Relaxed point defects in Cd2Si2As3P (C2)

Each is one defect in a periodic cell, named by the atoms that it adds and removes. Nearby atoms may have rearranged, and its site needn't be the most stable one. Unless it was free, the lattice is the bulk crystal's, which may come from another functional.

One interstitial P atom (As18Cd12P7Si12, charge +3), relaxed in r2SCAN:
49
Lattice="-3.3685 8.8225 -5.1734 3.3685 8.8225 5.1734 5.5062 0 -10.3015" pbc="T T T"
As 3.172 7.315 -11.824
As 3.264 13.199 -11.84
Cd 1.266 8.834 -10.912
As 5.449 3.994 -10.295
Cd 3.675 5.853 -9.727
Cd 3.667 11.784 -9.682
As 1.725 10.272 -8.784
Si 5.956 8.691 -8.414
Si 5.977 14.73 -8.433
Si 6.008 2.833 -8.322
P 4.084 13.62 -7.91
P 4.132 7.525 -7.78
P 4.206 1.696 -7.613
Si 2.37 8.746 -7.129
Si 2.258 14.621 -7.057
Si 2.479 2.925 -6.923
As 0.539 7.333 -6.613
As 6.704 10.08 -6.636
As 0.51 13.14 -6.582
Cd 5.133 12.09 -6.351
Cd 4.671 5.907 -5.885
Cd -1.507 8.876 -5.934
As 2.76 15.893 -5.149
As 2.817 4.186 -5.028
As 2.503 9.834 -4.92
Cd 0.845 5.855 -4.463
Cd 6.973 8.841 -4.277
Cd 0.801 11.88 -4.329
P 4.489 10.759 -4.002
As -1.095 10.201 -3.687
As 4.979 7.225 -3.617
As 4.956 13.144 -3.576
Si 3.283 2.864 -3.141
Si 3.15 14.698 -3.148
Si 3.07 8.427 -3.046
P 1.397 1.725 -2.664
P 1.362 13.538 -2.5
P 1.23 7.397 -2.447
Si -0.451 2.828 -1.999
Si -0.481 14.696 -1.96
Si -0.515 8.724 -1.942
As 3.772 10.389 -1.762
Cd 1.765 11.81 -0.665
Cd 1.804 5.72 -0.619
As -0.002 9.979 -0.021
As -0.019 15.985 -0.047
Cd 4.272 8.792 0.756
As 2.256 7.275 1.433
As 2.22 13.176 1.505

One interstitial P atom (As18Cd12P7Si12, charge -1), relaxed in r2SCAN:
49
Lattice="-3.3685 8.8225 -5.1734 3.3685 8.8225 5.1734 5.5062 0 -10.3015" pbc="T T T"
As 3.33 7.169 -11.738
As 3.185 13.161 -11.586
Cd 1.283 8.571 -10.81
As 5.463 9.96 -10.273
As 5.469 15.895 -10.273
P 4.542 3.744 -9.622
Cd 3.714 11.749 -9.461
Cd 3.711 6.058 -9.337
As 1.708 10.211 -8.809
As 1.593 4.391 -8.666
Si 6.009 14.608 -8.35
Si 5.981 8.808 -8.276
Si 5.682 2.826 -8.001
P 4.204 13.474 -7.671
P 4.134 7.726 -7.538
P 4.001 1.486 -7.369
Si 2.326 14.589 -7.151
Si 2.2 2.789 -6.999
Si 2.243 8.818 -7.017
As 0.406 7.362 -6.619
As 6.729 10.329 -6.625
Cd -1.616 8.933 -5.879
Cd 4.571 5.911 -5.755
Cd 4.73 11.853 -5.744
As 2.719 4.101 -5.122
As 2.728 10.143 -5.13
As 2.723 15.72 -5.122
Cd 0.866 5.898 -4.485
Cd 0.709 11.812 -4.486
Cd 7.049 8.937 -4.366
As 5.026 7.365 -3.621
As -1.315 10.315 -3.605
Si 3.234 2.796 -3.242
Si 3.192 8.826 -3.235
Si 3.111 14.585 -3.091
P 1.429 1.497 -2.868
P 1.298 7.738 -2.725
P 1.224 13.477 -2.587
Si -0.286 2.812 -2.268
Si -0.559 8.79 -1.958
Si -0.576 14.607 -1.894
As 3.855 4.385 -1.563
As 3.717 10.218 -1.437
Cd 1.803 6.141 -0.896
Cd 1.697 11.745 -0.801
As 0.911 3.778 -0.566
Cd 4.176 8.582 0.563
As 2.237 13.157 1.322
As 2.119 7.21 1.524

One interstitial P atom (As18Cd12P7Si12, charge -3), loosely relaxed in r2SCAN:
49
Lattice="-3.3685 8.8225 -5.1734 3.3685 8.8225 5.1734 5.5062 0 -10.3015" pbc="T T T"
As 3.594 6.962 -11.724
As 3.138 13.12 -11.742
Cd 1.519 8.285 -10.694
As 5.5 15.858 -10.309
Cd 3.707 11.745 -9.581
P 3.99 3.517 -9.167
Cd 3.253 5.925 -9.221
As 1.702 10.198 -8.823
Si 6.056 14.569 -8.385
Si 5.955 8.831 -8.287
Si 5.749 2.675 -8.167
P 4.189 13.49 -7.753
P 4.096 7.69 -7.639
Si 2.65 2.726 -7.354
P 4.331 1.171 -7.248
Si 2.267 14.57 -7.224
Si 2.243 8.814 -7.039
As 0.384 7.378 -6.648
As 6.629 10.329 -6.566
Cd -1.574 8.925 -5.867
Cd 4.541 5.864 -5.826
Cd 4.664 11.964 -5.726
As 2.764 3.974 -5.281
As 2.576 15.884 -5.273
As 2.731 10.109 -5.157
Cd 0.939 5.798 -4.589
Cd 0.765 11.863 -4.595
Cd 7.122 8.894 -4.322
As 5.04 7.34 -3.721
As -1.17 10.262 -3.636
As 4.529 13.252 -3.43
Si 3.196 2.793 -3.285
Si 3.233 8.796 -3.263
Si 2.911 14.802 -3.233
P 1.372 1.527 -2.806
P 1.374 7.643 -2.75
P 1.166 13.535 -2.635
Si -0.311 2.823 -2.067
Si -0.457 8.732 -1.996
Si -0.636 14.598 -1.927
As 3.931 10.32 -1.654
As 3.674 4.437 -1.623
Cd 1.891 11.79 -0.895
Cd 1.373 6.168 -0.722
As 0.858 3.747 -0.32
As 0.066 9.988 -0.035
Cd 4.094 8.809 0.448
As 2.299 13.085 1.367
As 2.154 7.31 1.529

One interstitial P atom (As18Cd12P7Si12, charge +2, atomic moments summing to 0.5 μB), loosely relaxed in r2SCAN:
49
Lattice="-3.3685 8.8225 -5.1734 3.3685 8.8225 5.1734 5.5062 0 -10.3015" pbc="T T T"
As 3.231 7.25 -11.808
Cd 1.241 8.8 -11.025
As 5.497 4.066 -10.311
As 5.492 9.938 -10.302
Cd 3.628 11.709 -9.654
Cd 3.611 5.831 -9.611
As 1.585 10.23 -8.846
Si 5.907 8.701 -8.351
Si 5.886 2.912 -8.278
Si 6.002 14.55 -8.307
P 4.014 7.583 -7.778
P 4.114 13.447 -7.802
P 4.129 1.664 -7.715
Si 2.31 14.625 -7.151
Si 2.274 2.805 -7.146
Si 2.193 8.759 -7.121
As 0.542 7.002 -6.656
P -1.675 7.684 -6.743
As 6.514 4.399 -6.583
As 6.622 10.163 -6.645
Cd 4.586 11.673 -5.978
Cd 4.582 6.023 -5.871
Cd -1.39 9.964 -5.725
As 2.792 4.162 -5.281
As 2.718 9.952 -5.171
As 2.776 15.825 -5.179
Cd 0.968 11.809 -4.562
Cd 7.132 8.827 -4.455
Cd 0.914 5.755 -4.314
As 5.022 13.028 -3.761
As 5.088 7.33 -3.672
Si 3.247 2.981 -3.323
As -1.02 10.451 -3.329
Si 3.225 14.457 -3.313
Si 3.247 8.738 -3.198
P 1.337 1.901 -2.842
P 1.395 7.568 -2.61
P 1.36 13.39 -2.619
Si -0.522 2.869 -1.995
Si -0.512 14.527 -2.044
Si -0.444 8.653 -1.919
As 3.836 4.398 -1.547
As 3.867 10.178 -1.442
Cd 1.834 11.684 -0.765
Cd 1.808 5.873 -0.719
As 0.073 15.744 -0.048
Cd 4.249 8.698 0.757
As 2.219 13.104 1.444
As 2.179 7.243 1.472

One interstitial As atom (As19Cd12P6Si12, charge +1), loosely relaxed in r2SCAN:
49
Lattice="-3.3685 8.8225 -5.1734 3.3685 8.8225 5.1734 5.5062 0 -10.3015" pbc="T T T"
As 3.203 7.25 -11.811
Cd 1.225 8.805 -11.028
As 5.481 4.103 -10.301
As 5.483 9.928 -10.304
Cd 3.598 11.707 -9.688
Cd 3.584 5.825 -9.61
As 1.568 10.218 -8.835
Si 5.938 8.69 -8.362
Si 5.872 2.934 -8.28
Si 5.952 14.554 -8.311
P 4.047 7.585 -7.796
P 4.079 13.43 -7.804
P 4.121 1.665 -7.727
Si 2.261 2.803 -7.168
Si 2.297 14.633 -7.154
Si 2.21 8.714 -7.137
As 0.683 6.893 -6.693
As -1.573 7.716 -6.725
As 6.634 10.159 -6.656
As 6.488 4.435 -6.592
Cd 4.563 11.618 -6.031
Cd 4.562 6.035 -5.862
Cd -1.284 9.966 -5.665
As 2.789 4.162 -5.294
As 2.69 9.925 -5.183
As 2.769 15.817 -5.178
Cd 0.989 11.837 -4.584
Cd 7.131 8.824 -4.465
Cd 0.893 5.727 -4.281
As 5.012 12.965 -3.83
As 5.068 7.346 -3.667
Si 3.224 2.982 -3.332
As -1.004 10.538 -3.271
Si 3.255 14.422 -3.33
Si 3.221 8.739 -3.191
P 1.336 1.948 -2.77
P 1.362 7.574 -2.608
P 1.387 13.373 -2.62
Si -0.529 2.904 -1.981
Si -0.49 14.52 -2.02
Si -0.485 8.674 -1.941
As 3.828 4.411 -1.57
As 3.868 10.169 -1.43
Cd 1.829 11.675 -0.759
Cd 1.815 5.888 -0.71
As 0.045 15.732 -0.033
Cd 4.288 8.75 0.812
As 2.226 7.246 1.481
As 2.173 13.109 1.455

One interstitial As atom (As19Cd12P6Si12, charge +3), loosely relaxed in r2SCAN:
49
Lattice="-3.3685 8.8225 -5.1734 3.3685 8.8225 5.1734 5.5062 0 -10.3015" pbc="T T T"
As 3.158 7.325 -11.819
As 3.248 13.201 -11.828
Cd 1.228 8.833 -10.914
As 5.461 4.024 -10.28
Cd 3.687 5.884 -9.712
Cd 3.66 11.764 -9.681
As 1.704 10.272 -8.786
Si 5.94 8.7 -8.393
Si 5.982 14.727 -8.425
Si 5.991 2.839 -8.315
P 4.064 13.642 -7.949
P 4.126 7.529 -7.761
P 4.177 1.697 -7.626
Si 2.339 8.724 -7.145
Si 2.244 14.635 -7.063
Si 2.424 2.919 -6.936
As 0.532 7.302 -6.629
As 6.69 10.096 -6.601
As 0.496 13.153 -6.591
Cd 5.15 12.197 -6.342
Cd 4.646 5.897 -5.871
Cd -1.465 8.897 -5.932
As 2.737 15.882 -5.143
As 2.792 4.172 -5.033
As 2.481 9.813 -4.972
Cd 0.841 5.861 -4.45
Cd 0.813 11.865 -4.355
Cd 7.085 8.745 -4.278
As 4.666 10.624 -4.116
As -1.102 10.208 -3.668
As 4.959 7.246 -3.621
As 4.989 13.174 -3.573
Si 3.141 14.673 -3.169
Si 3.256 2.864 -3.137
Si 3.041 8.466 -3.066
P 1.38 1.714 -2.651
P 1.355 13.514 -2.516
P 1.223 7.409 -2.437
Si -0.448 2.846 -1.97
Si -0.483 14.678 -1.965
Si -0.522 8.729 -1.926
As 3.773 10.321 -1.648
Cd 1.785 11.811 -0.669
Cd 1.822 5.76 -0.589
As 0.06 15.955 -0.068
As 0.005 9.985 -0.007
Cd 4.259 8.843 0.675
As 2.271 7.314 1.471
As 2.218 13.172 1.519

One interstitial As atom (As19Cd12P6Si12, charge -1), relaxed in r2SCAN:
49
Lattice="-3.3685 8.8225 -5.1734 3.3685 8.8225 5.1734 5.5062 0 -10.3015" pbc="T T T"
As 3.306 7.18 -11.783
As 3.178 13.139 -11.596
Cd 1.252 8.552 -10.825
As 5.462 9.931 -10.293
As 5.461 15.872 -10.294
As 4.462 3.741 -9.678
Cd 3.719 11.723 -9.478
Cd 3.652 6.127 -9.37
As 1.704 10.192 -8.83
Si 6.005 14.587 -8.373
Si 5.974 8.774 -8.299
Si 5.697 2.785 -7.999
P 4.204 13.457 -7.694
P 4.122 7.717 -7.534
P 3.99 1.46 -7.394
Si 2.324 14.567 -7.181
Si 2.189 2.767 -7.02
Si 2.229 8.807 -7.029
As 6.719 10.303 -6.659
As 0.397 7.344 -6.641
Cd -1.625 8.911 -5.894
Cd 4.553 5.878 -5.775
Cd 4.705 11.822 -5.776
As 2.706 4.074 -5.141
As 2.708 10.13 -5.143
As 2.708 15.69 -5.144
Cd 0.86 5.881 -4.511
Cd 0.707 11.821 -4.507
Cd 7.037 8.911 -4.395
As 5.018 7.344 -3.647
As -1.304 10.301 -3.63
As 4.941 13.191 -3.516
Si 3.221 2.763 -3.264
Si 3.183 8.804 -3.257
Si 3.097 14.566 -3.108
P 1.42 1.453 -2.897
P 1.29 7.714 -2.748
P 1.216 13.457 -2.593
Si -0.28 2.784 -2.285
Si -0.56 8.776 -1.985
Si -0.587 14.587 -1.914
As 3.853 4.365 -1.598
As 3.709 10.191 -1.46
Cd 1.785 6.119 -0.923
Cd 1.698 11.725 -0.807
As 0.963 3.739 -0.613
Cd 4.158 8.547 0.532
As 2.24 13.139 1.312
As 2.105 7.175 1.495

One interstitial As atom (As19Cd12P6Si12, charge -3), loosely relaxed in r2SCAN:
49
Lattice="-3.3685 8.8225 -5.1734 3.3685 8.8225 5.1734 5.5062 0 -10.3015" pbc="T T T"
As 3.125 7.422 -11.996
As 3.394 13.257 -11.95
Cd 0.503 9.175 -11.036
Cd 3.518 11.683 -9.894
Cd 3.622 6.056 -9.79
As 1.666 4.454 -8.812
As 1.566 10.213 -8.83
Si 6.054 14.559 -8.452
Si 6.086 2.94 -8.416
Si 5.77 8.951 -8.399
P 4.233 13.26 -8.022
P 4.221 1.804 -7.914
P 4.009 7.694 -7.81
Si 2.547 14.58 -7.346
Si 2.4 2.925 -7.188
Si 2.202 8.733 -7.078
As 6.594 10.35 -6.622
As 0.616 13.297 -6.634
As 0.494 7.257 -6.5
Cd 4.726 5.93 -6.105
Cd 4.618 11.898 -5.861
Cd -1.51 8.817 -5.837
As 3.728 15.517 -5.631
As 2.907 4.141 -5.2
As 2.829 10.014 -5.164
Cd 7.169 8.769 -4.566
Cd 1.083 5.883 -4.354
Cd 1.088 11.892 -4.368
As 1.531 15.359 -4.205
As 5.136 7.228 -3.861
As -0.977 10.313 -3.753
As -0.938 4.334 -3.673
Si 3.408 8.705 -3.255
Si 3.29 2.969 -3.157
Si 3.108 14.395 -2.835
P 1.554 7.648 -2.568
P 1.436 1.855 -2.455
Si -0.045 14.476 -2.186
Si -0.391 8.71 -2.081
P 1.64 12.913 -2.061
Si -0.425 2.969 -1.871
As 4.358 9.934 -1.427
Cd 2.026 6.102 -0.558
Cd 2.275 11.218 -0.337
As -0.067 10.029 -0.138
As 0.096 15.738 -0.128
As 0.07 4.268 0.003
Cd 3.905 8.946 1.149
As 1.884 7.38 1.744

One interstitial As atom (As19Cd12P6Si12, charge +2, atomic moments summing to 0.5 μB), loosely relaxed in r2SCAN:
49
Lattice="-3.3685 8.8225 -5.1734 3.3685 8.8225 5.1734 5.5062 0 -10.3015" pbc="T T T"
As 3.228 7.239 -11.805
Cd 1.245 8.79 -11.025
As 5.493 9.924 -10.303
Cd 3.632 11.707 -9.662
Cd 3.627 5.825 -9.61
As 1.595 10.226 -8.854
Si 5.922 8.696 -8.352
Si 5.881 2.901 -8.269
Si 5.984 14.54 -8.301
P 4.036 7.583 -7.782
P 4.105 13.427 -7.791
P 4.123 1.653 -7.714
Si 2.276 2.806 -7.152
Si 2.216 8.756 -7.135
Si 2.307 14.613 -7.148
As -1.699 7.749 -6.798
As 0.609 7.003 -6.666
As 6.493 4.4 -6.582
As 6.625 10.158 -6.645
Cd 4.586 11.661 -5.973
Cd 4.565 6.022 -5.865
Cd -1.35 10.077 -5.7
As 2.782 4.157 -5.281
As 2.719 9.941 -5.176
As 2.78 15.817 -5.182
Cd 1.003 11.826 -4.552
Cd 7.095 8.826 -4.448
Cd 0.902 5.755 -4.316
As 5.034 13.025 -3.771
As 5.068 7.319 -3.662
Si 3.252 2.971 -3.329
As -0.996 10.478 -3.287
Si 3.249 14.463 -3.306
Si 3.235 8.73 -3.202
P 1.337 1.889 -2.854
P 1.391 7.558 -2.604
P 1.371 13.409 -2.603
Si -0.523 2.862 -1.994
Si -0.525 14.522 -2.024
Si -0.449 8.64 -1.922
As 3.832 4.388 -1.548
As 3.847 10.198 -1.468
Cd 1.814 11.69 -0.757
Cd 1.811 5.866 -0.712
As 0 4.05 -0.006
As 0.007 15.734 -0.012
Cd 4.236 8.707 0.679
As 2.194 7.239 1.477
As 2.212 13.104 1.45

One interstitial Cd atom (As18Cd13P6Si12, charge +2), relaxed in r2SCAN:
49
Lattice="-3.3685 8.8225 -5.1734 3.3685 8.8225 5.1734 5.5062 0 -10.3015" pbc="T T T"
As 3.2 7.323 -11.792
As 3.233 13.179 -11.805
Cd 1.201 8.833 -11.003
Cd 3.654 11.718 -9.667
Cd 3.686 5.913 -9.631
As 1.681 4.389 -8.788
As 1.659 10.249 -8.825
Si 5.98 2.88 -8.357
Si 5.974 8.727 -8.355
Si 6.024 14.647 -8.339
P 4.066 13.603 -7.934
P 4.112 1.735 -7.704
P 4.15 7.583 -7.735
Si 2.319 8.73 -7.146
Si 2.266 14.673 -7.096
Si 2.31 2.944 -6.982
As 0.531 7.288 -6.647
As 6.625 10.237 -6.638
As 0.496 13.201 -6.638
Cd 4.622 12.08 -6.109
Cd 4.632 5.916 -5.86
Cd -1.396 8.914 -5.902
As 2.788 4.173 -5.064
As 2.715 9.973 -5.135
As 2.752 15.874 -5.141
Cd 7.309 8.535 -4.534
Cd 0.868 5.893 -4.442
Cd 0.892 11.814 -4.445
Cd 5.265 10.287 -4.163
As -1.092 10.248 -3.663
As 4.973 7.329 -3.643
Si 3.239 2.875 -3.157
Si 3.205 14.642 -3.191
Si 3.097 8.71 -3.132
P 1.392 1.724 -2.586
P 1.401 13.453 -2.578
P 1.302 7.545 -2.527
Si -0.453 14.585 -1.998
Si -0.426 2.874 -1.935
Si -0.496 8.753 -1.937
As 3.838 10.249 -1.433
Cd 1.862 5.883 -0.655
Cd 1.839 11.798 -0.679
As 0.266 15.775 -0.085
As 0.003 4.112 0.007
As 0.028 9.984 0.004
Cd 4.285 8.825 0.749
As 2.287 7.304 1.513
As 2.272 13.156 1.529

One interstitial Si atom (As18Cd12P6Si13, charge +4), relaxed in r2SCAN:
49
Lattice="-3.3685 8.8225 -5.1734 3.3685 8.8225 5.1734 5.5062 0 -10.3015" pbc="T T T"
As 3.247 7.326 -11.869
As 3.256 13.187 -11.762
Cd 1.233 8.725 -10.977
As 5.426 4.001 -10.296
Si 3.412 2.828 -9.754
Cd 3.728 6.142 -9.64
Cd 3.705 11.749 -9.606
As 1.671 10.256 -8.885
As 1.816 4.429 -8.718
Si 5.906 8.7 -8.353
Si 6.113 2.85 -8.268
Si 6.012 14.554 -8.319
P 4.088 1.806 -7.807
P 4.132 13.455 -7.73
P 4.133 7.593 -7.632
Si 2.254 8.731 -7.176
Si 2.25 14.57 -7.114
Si 2.244 2.891 -6.945
As 0.531 7.204 -6.718
As 0.422 13.15 -6.634
As 6.816 10.133 -6.545
Cd 4.41 11.691 -5.986
Cd -1.45 8.785 -5.898
Cd 4.604 5.852 -5.827
As 2.701 9.939 -5.18
As 2.697 15.847 -5.209
As 2.751 4.146 -5.071
Cd 0.871 5.905 -4.452
Cd 0.891 11.745 -4.487
Cd 7.14 8.491 -4.371
As -1.071 10.193 -3.687
As 5.01 7.244 -3.647
Si 3.134 14.636 -3.275
Si 3.234 2.842 -3.197
Si 3.245 8.736 -3.222
P 1.457 1.618 -2.619
P 1.379 7.609 -2.625
P 1.381 13.406 -2.626
Si -0.326 2.81 -2.081
Si -0.426 8.759 -1.948
Si -0.423 14.571 -1.95
As 3.831 10.233 -1.502
Cd 2.007 6.107 -0.701
Cd 1.856 11.77 -0.716
As 0.031 9.983 0.018
As 0.169 15.751 -0.005
Cd 4.247 8.817 0.666
As 2.298 13.135 1.481
As 2.27 7.324 1.593

One interstitial Si atom (As18Cd12P6Si13, charge +2), loosely relaxed in r2SCAN:
49
Lattice="-3.3685 8.8225 -5.1734 3.3685 8.8225 5.1734 5.5062 0 -10.3015" pbc="T T T"
As 3.216 7.328 -11.793
As 3.213 13.179 -11.789
Cd 1.21 8.847 -11.023
Cd 3.675 11.73 -9.652
Cd 3.681 5.891 -9.645
As 1.653 10.265 -8.845
Si 5.969 2.878 -8.349
Si 5.954 8.712 -8.302
Si 6.025 14.609 -8.303
P 4.086 13.558 -7.865
P 4.082 1.73 -7.763
P 4.116 7.569 -7.741
Si 2.285 8.729 -7.165
Si 2.296 14.695 -7.116
Si 2.275 2.954 -7.033
As 0.522 7.271 -6.654
As 6.568 10.255 -6.535
Cd 4.386 11.945 -5.99
Cd -1.362 8.925 -5.884
Cd 4.624 5.934 -5.847
As 2.632 9.987 -5.186
As 2.772 4.177 -5.097
As 2.75 15.888 -5.146
Cd 7.436 8.488 -4.616
Cd 0.817 11.815 -4.52
Cd 0.863 5.892 -4.42
Si 5.444 10.211 -4.07
As 5.045 7.403 -3.67
As 5.026 13.201 -3.662
As -1.112 10.248 -3.629
Si 3.224 2.893 -3.182
Si 3.144 8.788 -3.191
Si 3.185 14.632 -3.202
P 1.384 1.72 -2.575
P 1.38 13.414 -2.632
P 1.355 7.588 -2.549
Si -0.446 14.553 -1.998
Si -0.429 2.867 -1.883
Si -0.463 8.754 -1.919
As 3.851 4.434 -1.518
As 3.829 10.278 -1.464
Cd 1.827 11.828 -0.674
Cd 1.878 5.955 -0.646
As 0.36 15.683 -0.093
As 0.051 4.136 0.019
As 0.051 9.985 0.043
Cd 4.282 8.848 0.724
As 2.298 7.328 1.563
As 2.274 13.132 1.566

One interstitial Si atom (As18Cd12P6Si13, charge +3, atomic moments summing to 0.5 μB), relaxed in r2SCAN:
49
Lattice="-3.3685 8.8225 -5.1734 3.3685 8.8225 5.1734 5.5062 0 -10.3015" pbc="T T T"
As 3.261 7.292 -11.84
As 3.261 13.191 -11.744
Cd 1.263 8.727 -10.976
Si 3.508 2.862 -9.726
Cd 3.668 6.018 -9.613
Cd 3.706 11.729 -9.601
As 1.67 10.242 -8.874
Si 5.939 8.667 -8.371
Si 6.134 2.847 -8.253
Si 5.995 14.579 -8.333
P 4.14 1.779 -7.761
P 4.124 13.469 -7.75
P 4.125 7.574 -7.673
Si 2.263 8.73 -7.158
Si 2.264 14.585 -7.116
Si 2.236 2.873 -6.999
As 0.493 7.279 -6.669
As 6.692 10.195 -6.608
As 0.459 13.135 -6.646
Cd 4.417 11.718 -5.976
Cd -1.485 8.837 -5.873
Cd 4.597 5.864 -5.834
As 2.717 9.939 -5.174
As 2.721 15.849 -5.191
As 2.747 4.128 -5.11
Cd 0.88 5.896 -4.467
Cd 0.925 11.759 -4.467
Cd 7.094 8.586 -4.423
As -1.039 10.197 -3.662
As 5.013 7.258 -3.649
As 5.047 13.166 -3.625
Si 3.228 2.839 -3.211
Si 3.237 8.733 -3.214
Si 3.153 14.683 -3.211
P 1.428 1.637 -2.622
P 1.388 7.585 -2.614
P 1.389 13.438 -2.607
Si -0.374 2.812 -2.074
Si -0.42 8.73 -1.938
Si -0.427 14.582 -1.944
As 3.833 10.214 -1.485
Cd 2.003 6.035 -0.713
Cd 1.861 11.77 -0.718
As 0.051 4.027 -0.002
As 0.043 9.966 0.013
As 0.126 15.8 -0.006
Cd 4.25 8.797 0.682
As 2.286 13.154 1.475
As 2.28 7.279 1.557

One interstitial Si atom (As18Cd12P6Si13, charge +1, atomic moments summing to 0.5 μB), loosely relaxed in r2SCAN:
49
Lattice="-3.3685 8.8225 -5.1734 3.3685 8.8225 5.1734 5.5062 0 -10.3015" pbc="T T T"
As 3.179 7.32 -11.804
Cd 1.198 8.802 -10.947
As 5.473 4.113 -10.314
As 5.476 10.008 -10.34
Cd 3.642 5.921 -9.619
Cd 3.67 11.806 -9.61
As 1.65 4.406 -8.8
As 1.668 10.293 -8.839
Si 5.886 2.873 -8.353
Si 5.972 8.738 -8.43
Si 5.966 14.576 -8.283
P 4.14 7.621 -7.749
P 4.13 13.44 -7.676
P 4.029 1.796 -7.541
Si 2.284 8.757 -7.157
Si 2.325 14.634 -7.057
Si 2.233 3.054 -6.955
As 6.621 10.31 -6.782
As 0.496 7.309 -6.679
As 6.554 4.364 -6.631
Cd -1.392 8.946 -5.936
Cd 4.674 6.038 -5.811
Cd 4.531 11.7 -5.746
As 2.599 9.964 -5.163
Cd 7.585 8.547 -5.08
As 2.719 15.872 -5.111
As 2.775 4.308 -5.048
Cd 0.784 11.753 -4.528
Cd 0.847 5.997 -4.427
Si 5.78 9.831 -3.799
As -1.081 4.387 -3.668
As -1.211 10.241 -3.667
As 5.097 7.43 -3.554
Si 3.249 2.939 -3.198
Si 3.137 8.806 -3.155
Si 3.182 14.618 -3.185
P 1.374 13.373 -2.669
P 1.413 1.765 -2.625
P 1.316 7.626 -2.533
Si -0.408 2.906 -2.003
Si -0.533 8.762 -1.965
Si -0.452 14.515 -2.05
As 3.84 4.424 -1.487
As 3.83 10.317 -1.439
Cd 1.816 5.913 -0.689
Cd 1.8 11.815 -0.674
As 0.409 15.575 -0.13
Cd 4.257 8.864 0.712
As 2.296 7.291 1.496

P in place of one Cd atom (As18Cd11P7Si12, charge +3), relaxed in r2SCAN:
48
Lattice="-3.3685 8.8225 -5.1734 3.3685 8.8225 5.1734 5.5062 0 -10.3015" pbc="T T T"
As 3.266 13.199 -11.798
As 3.108 7.379 -11.707
P 1.258 8.813 -11.002
As 5.456 4.024 -10.214
Cd 3.732 11.786 -9.663
Cd 3.666 5.86 -9.538
As 1.672 10.18 -8.984
Si 5.858 14.648 -8.364
Si 6.031 2.8 -8.256
Si 6.024 8.74 -8.343
P 4.184 7.576 -7.747
P 4.085 13.45 -7.728
P 4.163 1.507 -7.568
Si 2.327 8.674 -7.159
Si 2.278 14.656 -7.205
Si 2.247 2.77 -7.048
As 0.508 7.3 -6.667
As 0.548 13.108 -6.677
As 6.608 10.221 -6.602
Cd 4.6 5.869 -5.878
Cd -1.5 8.831 -5.882
Cd 4.578 11.723 -5.875
As 2.713 4.122 -5.192
As 2.7 9.981 -5.204
As 2.821 15.992 -5.205
Cd 0.87 5.91 -4.461
Cd 6.995 8.776 -4.444
Cd 0.916 11.774 -4.43
As 4.95 7.31 -3.703
As -1.07 10.22 -3.677
As 5.089 13.08 -3.679
As -1.137 4.453 -3.563
Si 3.161 2.871 -3.275
Si 3.123 8.727 -3.219
Si 3.351 14.614 -3.182
P 1.437 13.549 -2.658
P 1.368 1.727 -2.557
P 1.301 7.544 -2.539
Si -0.429 14.644 -1.982
Si -0.49 2.858 -1.921
Si -0.464 8.822 -1.904
As 3.761 10.227 -1.498
Cd 1.851 5.797 -0.691
Cd 1.887 11.908 -0.682
As 0.084 10.036 0.032
As 0.007 15.887 -0.02
Cd 4.216 8.91 0.727
As 2.304 7.273 1.462

P in place of one Cd atom (As18Cd11P7Si12, charge +1), loosely relaxed in r2SCAN:
48
Lattice="-3.3685 8.8225 -5.1734 3.3685 8.8225 5.1734 5.5062 0 -10.3015" pbc="T T T"
As 3.242 13.228 -11.802
As 3.044 7.492 -11.72
P 1.119 8.958 -11.187
As 5.475 4.181 -10.339
As 5.502 15.903 -10.303
Cd 3.693 11.78 -9.667
Cd 3.542 5.899 -9.581
As 1.665 10.156 -9.031
Si 6.05 2.98 -8.394
Si 6.023 8.701 -8.331
Si 5.852 14.683 -8.326
P 4.3 1.739 -7.664
P 4.172 7.536 -7.724
P 4.08 13.441 -7.741
Si 2.285 8.641 -7.198
Si 2.325 2.795 -7.07
Si 2.281 14.609 -7.063
As 0.469 7.239 -6.68
As 0.491 13.11 -6.7
As 6.633 10.218 -6.609
Cd -1.501 8.832 -5.902
Cd 4.599 11.727 -5.883
Cd 4.607 5.901 -5.785
As 2.723 4.123 -5.168
As 2.711 9.967 -5.237
As 2.939 15.726 -5.066
Cd 0.925 11.788 -4.47
Cd 0.871 5.92 -4.445
Cd 7.024 8.854 -4.37
As -1.098 10.284 -3.724
As -1.149 4.458 -3.585
As 5.011 7.314 -3.599
As 5.031 13.055 -3.637
Si 3.183 2.822 -3.278
Si 3.168 8.761 -3.215
Si 3.197 14.458 -3.124
P 1.355 1.692 -2.618
P 1.296 7.625 -2.569
P 1.35 13.368 -2.49
Si -0.468 2.878 -1.96
Si -0.514 8.865 -1.937
Si -0.44 14.62 -1.944
As 3.874 10.182 -1.44
Cd 1.871 5.896 -0.746
Cd 1.912 11.761 -0.587
As 0.04 10 0.055
Cd 4.424 8.695 0.702
As 2.34 7.266 1.479
